Relaxed surfaces of Cu2SnBeS4 (I-4)

Miller indices refer to the conventional cell with roughly a = 5.3 Å, c = 10.5 Å. A slab's termination, or an adsorbate's site, needn't be the most stable one. Unless it was free, the lattice is the bulk crystal's, which may come from another functional.

A (101) slab (3 Be, 6 Cu, 12 S and 3 Sn atoms), relaxed in r2SCAN with the first 8 atoms held:
24
Lattice="5.3057 0 0 -2.6529 5.8543 0 0 0 27.9192" pbc="T T F"
Cu 2.653 3.45 11.87
S 1.31 1.639 12.281
Cu 0 5.776 13.052
S -1.465 4.114 13.714
Sn 0 2.248 14.235
S 3.996 0.311 14.894
Be 2.653 4.574 15.417
S 1.465 2.927 16.049
S 1.095 3.898 7.311
Cu 2.567 5.29 7.892
Cu 2.396 2.655 8.652
S 1.247 0.673 8.997
Sn 0.113 4.62 9.45
S 4.031 2.723 10.151
Be 0.011 1.097 10.731
S 1.461 5.332 11.345
Cu 2.628 1.02 16.615
S -1.384 5.086 17.009
Cu 0.034 3.432 17.812
S 3.92 1.698 18.361
Sn 2.653 5.63 19.063
Be 2.329 2.002 19.607
S 1.302 3.753 19.692
S 1.526 0.526 20.687

A (110) slab (6 Be, 12 Cu, 24 S and 6 Sn atoms), relaxed in r2SCAN:
48
Lattice="7.5034 0 0 0 10.4374 0 0 0 25.5352" pbc="T T F"
Sn 1.155 4.465 6.895
S 5.433 1.614 7.151
S 1.718 6.774 7.179
Cu 4.757 10.285 8.01
S 3.833 3.871 8.846
Be 5.596 2.604 8.904
Be 1.731 7.727 8.94
S 0.088 9.099 8.886
S 7.288 3.889 9.032
S 3.488 8.99 9.125
Cu 1.815 3.068 9.404
Cu 5.546 8.328 9.361
Sn 7.488 0.067 10.84
S 5.521 1.495 10.804
Cu 7.502 5.242 10.829
Sn 3.72 5.278 10.791
S 1.753 6.705 10.825
Cu 3.763 10.43 10.827
S 1.977 1.472 11.04
S 5.712 6.717 10.984
S 0.106 3.88 12.686
S 3.846 9.108 12.721
Be 1.883 2.688 12.772
Cu 5.63 2.679 12.76
S 3.658 3.89 12.814
Cu 1.873 7.898 12.775
Be 5.621 7.907 12.763
S 7.397 9.099 12.849
S 5.526 6.69 14.495
S 1.792 1.499 14.551
Cu 0.001 0.023 14.706
Sn 3.783 0.059 14.745
S 5.751 1.487 14.71
Cu 3.74 5.211 14.708
Sn 0.015 5.285 14.695
S 1.982 6.714 14.731
Cu 5.689 8.286 16.131
Cu 1.957 3.11 16.174
S 4.016 3.771 16.41
S 0.215 9.108 16.503
Be 5.772 2.508 16.595
S 7.415 3.88 16.649
Be 1.908 7.822 16.631
S 3.67 9.09 16.689
Cu 2.746 5.066 17.525
S 5.785 1.556 18.357
S 2.07 6.833 18.384
Sn 6.348 9.684 18.64

A (101) slab (6 Be, 12 Cu, 24 S and 6 Sn atoms), relaxed in r2SCAN with the first 20 atoms held:
48
Lattice="6.4273 0 0 -2.0474 9.6654 0 0 0 28.4691" pbc="T T F"
Cu 4.237 0.992 11.87
Cu 0 5.825 11.87
S 3.142 2.963 12.281
S -1.095 7.796 12.281
Cu 1.024 2.449 13.052
Cu 3.214 7.281 13.052
S 0.115 4.469 13.714
S 2.305 9.302 13.714
Sn 4.237 3.905 14.235
Sn 0 8.738 14.235
S 0.824 1.065 14.894
S 3.014 5.898 14.894
Be 5.261 0.528 15.417
Be 1.024 5.361 15.417
S 4.251 2.29 16.049
S 0.014 7.123 16.049
Cu 2.047 1.985 16.599
Cu 4.237 6.817 16.599
S 0.952 3.955 17.011
S 3.142 8.788 17.011
S 5.269 2.237 7.421
S 1.099 6.797 7.435
Cu 5.928 0.317 7.974
Cu -0.64 6.413 8.713
Cu 3.549 1.665 8.78
S 2.311 3.551 8.962
S 4.45 8.243 9.051
Sn 0.034 2.934 9.412
Sn 2.063 7.619 9.378
S 3.002 0.022 10.183
S 5.185 4.877 10.202
Be 3.16 4.391 10.662
Be -1.055 9.253 10.691
S 0.009 1.344 11.324
S 2.204 6.143 11.353
Cu 5.281 3.398 17.798
Cu 1.08 8.205 17.777
S 2.188 0.557 18.399
S 4.259 5.431 18.432
Sn 6.245 0.248 18.908
Sn 1.965 4.765 19.028
S 0.683 6.791 19.624
Be 3.076 1.88 19.656
Be -1.353 6.743 19.701
S 5.078 2.16 19.756
Cu 2.339 7.797 20.441
S 2.039 3.184 20.768
S 4.362 8.286 20.805

A (112) slab (4 Be, 8 Cu, 16 S and 4 Sn atoms), relaxed in r2SCAN with the first 16 atoms held:
32
Lattice="6.4273 0 0 0 7.5034 0 0 0 24.3413" pbc="T T F"
S 0.952 1.789 10.186
S 4.352 3.861 10.349
S 0.824 5.714 10.364
S 4.251 7.394 10.49
Cu 2.047 0 11.109
Cu 5.261 1.876 11.109
Sn 2.047 3.752 11.109
Be 5.261 5.628 11.109
S 5.189 5.541 13.232
S 2.162 0.11 13.395
S 5.061 1.963 13.411
S 2.061 3.642 13.536
Sn 6.285 0 14.155
Be 3.071 1.876 14.155
Cu 6.285 3.752 14.155
Cu 3.071 5.628 14.155
S 3.116 5.549 7.175
S 0.116 0.123 7.294
S 3.037 2.005 7.33
S 0.051 3.649 7.432
Sn 4.224 0.02 8.003
Be 1.02 1.919 8.024
Cu 4.339 3.825 7.969
Cu 0.971 5.594 7.978
S 3.06 1.753 16.242
S 6.237 3.768 16.513
S 2.849 5.475 16.485
Cu 4.053 7.3 16.55
Cu 0.866 1.82 16.592
Be 0.858 5.472 16.635
S 6.28 7.289 16.635
Sn 3.981 3.573 17.782

A (123) slab (6 Be, 12 Cu, 24 S and 6 Sn atoms), relaxed in r2SCAN with the first 19 atoms held:
48
Lattice="6.4273 0 0 -2.1899 11.6601 0 0 0 25.8028" pbc="T T F"
S 3.271 3.513 10.822
S -0.156 1.859 11.14
Cu 3.071 11.441 11.061
Sn -0.143 9.63 11.551
S 3.143 0.106 11.928
Be 3.071 7.82 12.041
S 3.98 9.723 12.313
Cu -0.143 6.009 12.531
S 1.081 7.93 12.782
Cu 3.071 4.198 13.021
S 4.081 6.277 13.1
Sn -0.143 2.388 13.511
S 0.953 4.523 13.889
Be 3.071 0.577 14.001
S 3.98 2.48 14.273
Cu 4.095 10.426 14.491
S 1.081 0.688 14.742
Cu 0.881 8.615 14.981
S 1.891 10.694 15.06
Sn 4.337 0.872 7.036
S 2.18 4.627 7.15
Cu 1.023 2.852 7.688
S 5.254 2.996 7.996
S 2.001 0.914 8.288
Be -1.216 10.895 8.633
S 3.222 10.929 8.793
S -0.185 9.139 9.116
Cu 2.044 9.123 9.148
Sn 2.078 5.136 9.435
Cu -1.14 7.161 9.64
Be 5.23 3.374 10.015
S 3.084 7.345 9.97
S -0.206 5.285 10.34
Cu 2.067 1.569 10.487
Sn 4.112 6.697 15.506
S -1.227 8.904 15.801
Be 0.828 4.805 16.009
S 1.735 6.802 16.125
Cu 3.96 3.126 16.558
S 5.285 5.051 16.759
Cu 0.892 1.477 16.99
S 1.845 3.477 17.128
Sn 1.897 11.376 17.423
Be -1.522 9.878 17.567
Cu 2.295 8.107 17.681
S 5.225 1.758 17.822
S -0.369 11.374 18.26
S 3.214 9.711 18.712
